Relaxed surfaces of TlPr23As8O48 (P1)

Miller indices refer to the conventional cell with roughly a = 11.6 Å, b = 9.2 Å, c = 12.1 Å, alpha = 90.0°, beta = 90.0°, gamma = 90.0°. A slab's termination, or an adsorbate's site, needn't be the most stable one. Unless it was free, the lattice is the bulk crystal's, which may come from another functional.

A (101) slab (16 As, 96 O, 46 Pr and 2 Tl atoms), relaxed in r2SCAN with the first 86 atoms held:
160
Lattice="9.1647 0 0 0.0883 16.2563 0 0 0 32.8055" pbc="T T F"
O 6.968 10.871 12.043
O 2.235 2.783 12.056
O 5.233 3.136 12.123
Pr 6.779 4.966 12.138
O 4.016 11.269 12.101
Pr 2.499 13.101 12.153
As 2.818 5.887 12.386
O 3.966 7.267 12.378
As 6.447 14.05 12.393
O 5.307 15.426 12.408
O 8.234 3.083 12.536
O 1.37 6.84 12.631
O 1.021 11.231 12.59
Pr 6.748 1.232 12.737
Pr 2.493 9.36 12.731
O 7.896 14.995 12.665
O 7.378 6.834 13.34
O 1.925 14.949 13.381
Pr 5.337 11.428 14.042
Pr 3.922 3.306 14.053
Pr 5.434 7.591 14.448
Pr 0.364 2.867 14.485
O 4.006 9.511 14.538
Pr 3.865 15.698 14.502
O 8.245 0.874 14.625
O 5.274 1.357 14.6
O 5.479 5.065 14.556
Pr 0.101 6.707 14.646
O 1.022 8.965 14.628
Pr 8.924 10.98 14.566
O 3.742 13.157 14.582
Pr 9.195 14.835 14.653
O 1.824 4.717 14.769
O 7.437 12.825 14.758
O 2.438 1.532 14.941
O 6.822 9.644 14.918
O 8.056 4.564 15.254
O 1.169 12.699 15.331
As 6.534 4.92 16.03
As 2.712 13.037 16.064
O 6.834 6.663 16.385
O 3.849 7.144 16.391
Tl 2.465 8.823 16.379
O 2.377 14.779 16.426
O 5.331 15.151 16.424
Pr 6.747 0.756 16.459
As 2.772 1.713 16.708
O 3.905 3.099 16.706
As 6.468 9.825 16.682
O 5.362 11.228 16.686
O 0.901 7.003 16.873
O 8.322 15.146 16.851
O 1.317 2.654 16.979
O 7.931 10.751 16.968
Pr 6.869 13.258 17.032
Pr 2.358 5.14 17.052
O 1.93 10.532 17.493
O 7.346 2.631 17.647
Pr 5.219 7.236 18.35
Pr 4.027 15.31 18.353
Pr 3.88 11.412 18.735
O 5.493 0.832 18.842
Pr 5.393 3.366 18.756
O 3.891 5.294 18.849
Pr 8.81 6.798 18.809
Pr 0.48 14.897 18.774
O 8.361 12.884 18.92
O 5.366 13.348 18.868
Pr 0.034 2.489 18.993
O 0.914 4.78 18.952
O 3.746 8.949 19.021
Pr 9.208 10.562 18.958
O 1.841 0.49 19.066
O 7.379 8.666 19.063
O 6.714 5.463 19.222
O 2.543 13.498 19.215
O 8.055 0.31 19.548
O 1.129 8.432 19.681
As 6.543 0.712 20.322
As 2.647 8.852 20.434
O 6.92 2.447 20.643
O 3.967 2.845 20.7
O 2.275 10.615 20.656
O 5.273 10.968 20.722
Pr 6.819 12.799 20.737
Pr 2.45 4.677 20.752
Tl 2.082 1.057 7.374
O 3.897 15.177 7.881
O 5.763 7.304 8.004
As 6.822 1.782 8.251
O 8.111 2.959 8.298
O 8.603 7.062 8.312
Pr 7.333 8.98 8.315
O 0.793 15.322 8.291
Pr 7.046 5.275 8.443
Pr 2.336 13.681 8.38
As 2.232 9.682 8.523
O 5.559 2.954 8.553
O 0.554 10.163 8.603
O 3.073 11.2 8.837
O 2.004 3.059 9.003
O 7.077 11.202 8.971
Pr 4.302 7.333 9.741
Pr 5.012 15.595 9.726
O 7.073 0.945 9.929
Pr 3.9 3.457 10.136
Pr 5.145 11.705 10.111
O 5.505 5.437 10.178
O 2.301 8.831 10.151
Pr 8.851 15.299 10.199
Pr 0.245 2.914 10.321
Pr 0.492 7.004 10.297
O 5.623 9.195 10.285
O 3.789 13.679 10.256
O 8.375 5.1 10.37
O 0.897 13.308 10.362
O 3.541 1.009 10.477
Pr 8.834 11.374 10.483
O 2.592 5.733 10.572
O 6.722 13.878 10.582
O 8.149 8.838 10.774
O 0.907 0.687 11.171
As 6.678 9.13 11.751
As 2.489 1.006 11.908
O 5.232 7.027 20.889
As 6.35 5.658 20.996
As 2.606 13.914 20.97
O 3.919 15.003 21.004
O 1.013 2.804 21.082
O 8.28 10.897 21.059
O 1.17 14.769 21.155
O 7.818 6.576 21.263
Pr 2.593 1.023 21.438
Pr 6.894 8.94 21.452
O 7.393 14.726 21.732
O 1.669 6.517 21.855
O 2.685 12.808 22.192
Pr 5.447 3.125 22.654
Pr 4.259 10.985 22.787
Pr 0.551 10.589 22.892
O 4.326 1.167 23.01
Pr 8.906 2.55 23.02
Pr 3.494 7.511 23.08
O 8.579 8.673 23.085
O 5.288 9.013 23.069
Pr 5.712 15.569 23.128
O 1.146 0.666 23.163
O 7.473 4.387 23.227
O 3.814 4.86 23.151
O 5.896 12.733 23.24
O 7.323 0.832 23.34
Pr 9.108 6.328 23.308
Pr 8.982 15.158 23.279
O 2.526 9.612 23.473
O 1.241 4.178 23.796
O 8.663 12.604 23.757
As 2.695 4.72 24.614
As 7.094 12.771 24.609
O 2.19 6.411 24.728
O 7.138 14.529 24.785

A (10-1) slab (16 As, 96 O, 46 Pr and 2 Tl atoms), relaxed in r2SCAN with the first 76 atoms held:
160
Lattice="9.1647 0 0 0.0087 17.2085 0 0 0 31.6607" pbc="T T F"
As 6.408 7.88 12.096
As 2.827 16.49 12.061
O 2.338 3.873 12.963
Pr 9.155 5.648 12.959
O 1.885 6.923 13.029
O 6.842 12.52 12.974
Pr 0.11 14.259 12.959
O 7.387 15.568 13.041
O 1.379 16.277 13.022
O 7.856 7.64 13.051
Pr 0.44 1.532 13.162
Pr 8.818 10.102 13.193
O 8.283 3.462 13.345
O 5.291 3.889 13.336
O 0.91 12.043 13.331
O 3.974 16.544 13.441
O 5.267 7.912 13.472
O 3.858 12.53 13.456
Pr 3.988 1.967 13.56
Pr 5.228 10.575 13.615
Pr 3.825 5.828 13.816
Pr 5.443 14.487 13.835
O 8.104 0.816 14.857
O 1.138 9.286 14.856
O 1.889 1.303 15.021
O 7.387 9.912 15.068
Tl 2.474 12.6 15.133
Pr 6.796 3.918 15.197
O 1.031 14.355 15.215
As 6.592 0.056 15.286
O 8.294 5.754 15.252
As 2.656 8.548 15.302
O 3.755 9.964 15.35
O 5.541 1.539 15.354
Pr 6.796 7.654 15.544
Pr 2.502 16.264 15.544
O 5.323 5.796 15.734
O 4.015 14.463 15.757
O 2.486 5.462 15.92
O 6.831 14.088 15.903
As 6.477 12.332 16.145
As 2.82 3.702 16.162
O 1.939 11.545 16.879
Pr 0.083 1.445 17.016
Pr 0.053 10.082 16.959
O 6.977 17.003 17.031
O 7.395 2.795 17.111
O 1.365 3.463 17.111
O 2.284 8.387 17.071
O 7.94 12.077 17.08
Pr 0.412 5.963 17.239
Pr 8.932 14.486 17.226
O 8.283 7.919 17.387
O 5.281 8.333 17.426
O 1.029 16.47 17.409
O 4.024 16.959 17.43
O 3.954 3.752 17.547
O 5.371 12.376 17.547
Pr 3.971 6.41 17.663
Pr 5.346 15.025 17.656
Pr 3.889 10.334 17.801
Pr 5.442 1.712 17.884
O 8.104 5.253 18.961
O 1.178 13.78 18.97
O 1.873 5.743 19.097
O 7.446 14.357 19.077
O 0.963 1.565 19.304
As 6.582 4.49 19.344
Pr 6.827 8.381 19.256
O 8.37 10.199 19.279
As 2.72 13.059 19.334
Pr 2.507 16.97 19.263
O 5.528 5.968 19.438
O 3.75 14.545 19.403
Pr 2.407 3.476 19.599
Pr 6.878 12.1 19.588
O 7.064 5.164 7.847
As 2.251 11.937 7.835
O 2.26 13.713 7.833
As 6.497 3.483 7.882
O 0.717 11.686 8.714
O 7.88 2.859 8.801
Pr 0.128 4.95 9.049
O 1.691 2.737 9.07
O 6.829 8.479 9.091
Pr 0.296 14.451 9.099
O 1.764 16.362 9.132
O 0.71 7.362 9.183
Pr 8.891 9.368 9.184
O 3.404 11.684 9.187
Pr 0.199 0.96 9.264
O 5.358 3.609 9.273
O 8.011 16.23 9.29
O 4.078 7.856 9.443
Pr 5.812 6.357 9.526
Pr 3.534 14.919 9.508
O 4.777 16.802 9.481
Pr 3.765 1.679 9.68
Pr 5.052 9.906 9.726
O 6.389 11.831 10.148
O 7.767 5.304 10.796
O 1.495 5.196 10.866
Pr 2.328 7.705 10.917
O 8.12 13.684 10.894
O 1.714 13.979 10.915
Pr 6.6 16.69 11.041
O 0.863 9.733 11.152
O 5.411 14.19 11.246
O 8.219 1.263 11.257
As 2.896 4.23 11.265
O 4.014 5.63 11.348
As 6.647 12.997 11.285
Pr 2.307 11.704 11.438
Pr 6.783 3.223 11.479
O 5.242 1.485 11.571
O 2.473 1.023 11.73
O 3.87 9.998 11.693
O 6.695 9.618 11.857
O 3.887 1.566 19.645
O 5.433 10.226 19.6
O 2.593 9.922 19.832
O 6.667 1.297 19.988
As 2.742 8.11 20.014
As 6.478 16.732 20.084
O 1.27 7.95 20.955
O 7.955 16.479 20.993
O 6.959 4.34 21.103
O 2.414 12.827 21.085
Pr 0.091 14.471 21.064
Pr 9.158 5.818 21.165
O 0.824 3.732 21.336
Pr 0.674 10.48 21.296
Pr 8.663 1.886 21.394
O 3.961 4.066 21.384
O 3.872 8.04 21.392
O 8.374 12.327 21.41
O 5.449 12.666 21.509
O 2.033 15.888 21.513
O 5.382 16.53 21.486
O 7.102 7.662 21.605
Pr 4.297 10.537 21.675
Pr 4.875 1.982 21.764
Pr 5.087 5.964 21.969
Pr 4.114 14.54 21.958
O 2.821 1.078 22.44
O 2.408 10.179 22.835
O 6.841 1.462 22.887
O 6.34 10.148 22.86
O 0.315 0.269 23.022
O 8.854 9.253 23.042
As 1.98 16.933 23.077
As 7.241 8.618 23.185
O 8.441 14.478 23.195
O 0.666 6.16 23.267
Pr 6.996 12.708 23.261
Pr 2.091 7.879 23.385
Pr 7.175 16.434 23.354
O 3.73 6.355 23.695
O 5.638 14.565 23.657
Tl 2.17 4.298 23.76
